Relaxed surfaces of BaPd2Sb (Pnma)

Miller indices refer to the conventional cell with roughly a = 8.1 Å, b = 7.2 Å, c = 6.8 Å. A slab's termination, or an adsorbate's site, needn't be the most stable one. Unless it was free, the lattice is the bulk crystal's, which may come from another functional.

A (101) slab with H2O added as an adsorbate (Ba8H2OPd16Sb8), relaxed in r2SCAN with the first 16 atoms held:
35
Lattice="7.0628 0 0 0 10.5502 0 0 0 24.6613" pbc="T T F"
Ba 5.297 8.812 6.581
Ba 1.766 3.56 6.798
Sb 1.766 7.083 7.034
Pd 3.947 1.372 7.459
Pd 6.647 1.372 7.459
Sb 5.297 3.619 8.21
Pd 3.934 5.981 8.185
Pd 6.66 5.981 8.185
Sb 1.766 0.368 8.448
Pd 0.377 8.648 8.816
Pd 3.155 8.648 8.816
Pd 0.402 2.881 9.763
Pd 3.129 2.881 9.763
Sb 5.297 7.626 10.025
Ba 5.297 0.617 10.264
Ba 1.766 6.022 10.472
Ba 5.243 4.536 11.673
Ba 1.729 9.933 11.897
Sb 1.812 2.917 12.146
Pd 6.704 7.578 12.432
Pd 3.977 7.702 12.37
Pd 6.65 1.981 13.214
Pd 3.874 1.829 13.453
Sb 5.428 10.193 13.7
Pd 0.397 4.637 13.896
Pd 3.118 4.526 14.008
Sb 1.86 6.933 13.961
Pd 3.186 9.257 14.621
Pd 0.475 9.114 14.759
Sb 5.33 3.489 15.084
Ba 5.313 6.996 15.371
Ba 1.564 1.728 15.661
H 3.91 0.159 16.583
H 4.432 1.564 16.897
O 3.743 0.928 17.173

A (101) slab with NH3 added as an adsorbate (Ba8H3NPd16Sb8), relaxed in r2SCAN with the first 16 atoms held:
36
Lattice="7.0628 0 0 0 10.5502 0 0 0 24.6613" pbc="T T F"
Ba 5.297 8.812 6.581
Ba 1.766 3.56 6.798
Sb 1.766 7.083 7.034
Pd 3.947 1.372 7.459
Pd 6.647 1.372 7.459
Sb 5.297 3.619 8.21
Pd 3.934 5.981 8.185
Pd 6.66 5.981 8.185
Sb 1.766 0.368 8.448
Pd 0.377 8.648 8.816
Pd 3.155 8.648 8.816
Pd 0.402 2.881 9.763
Pd 3.129 2.881 9.763
Sb 5.297 7.626 10.025
Ba 5.297 0.617 10.264
Ba 1.766 6.022 10.472
Ba 5.352 4.535 11.673
Ba 1.802 9.937 11.899
Sb 1.713 2.918 12.142
Pd 3.883 7.588 12.429
Pd 6.609 7.723 12.37
Pd 3.944 1.984 13.209
Pd 6.717 1.832 13.468
Sb 5.162 10.196 13.708
Pd 3.125 4.639 13.889
Pd 0.404 4.532 14.009
Sb 1.667 6.941 13.958
Pd 0.349 9.258 14.621
Pd 3.058 9.116 14.778
Sb 5.253 3.493 15.09
Ba 5.276 6.989 15.342
Ba 1.952 1.732 15.633
H 6.719 0.159 16.912
H 6.241 1.65 17.345
N 6.978 0.96 17.495
H 6.93 0.656 18.46
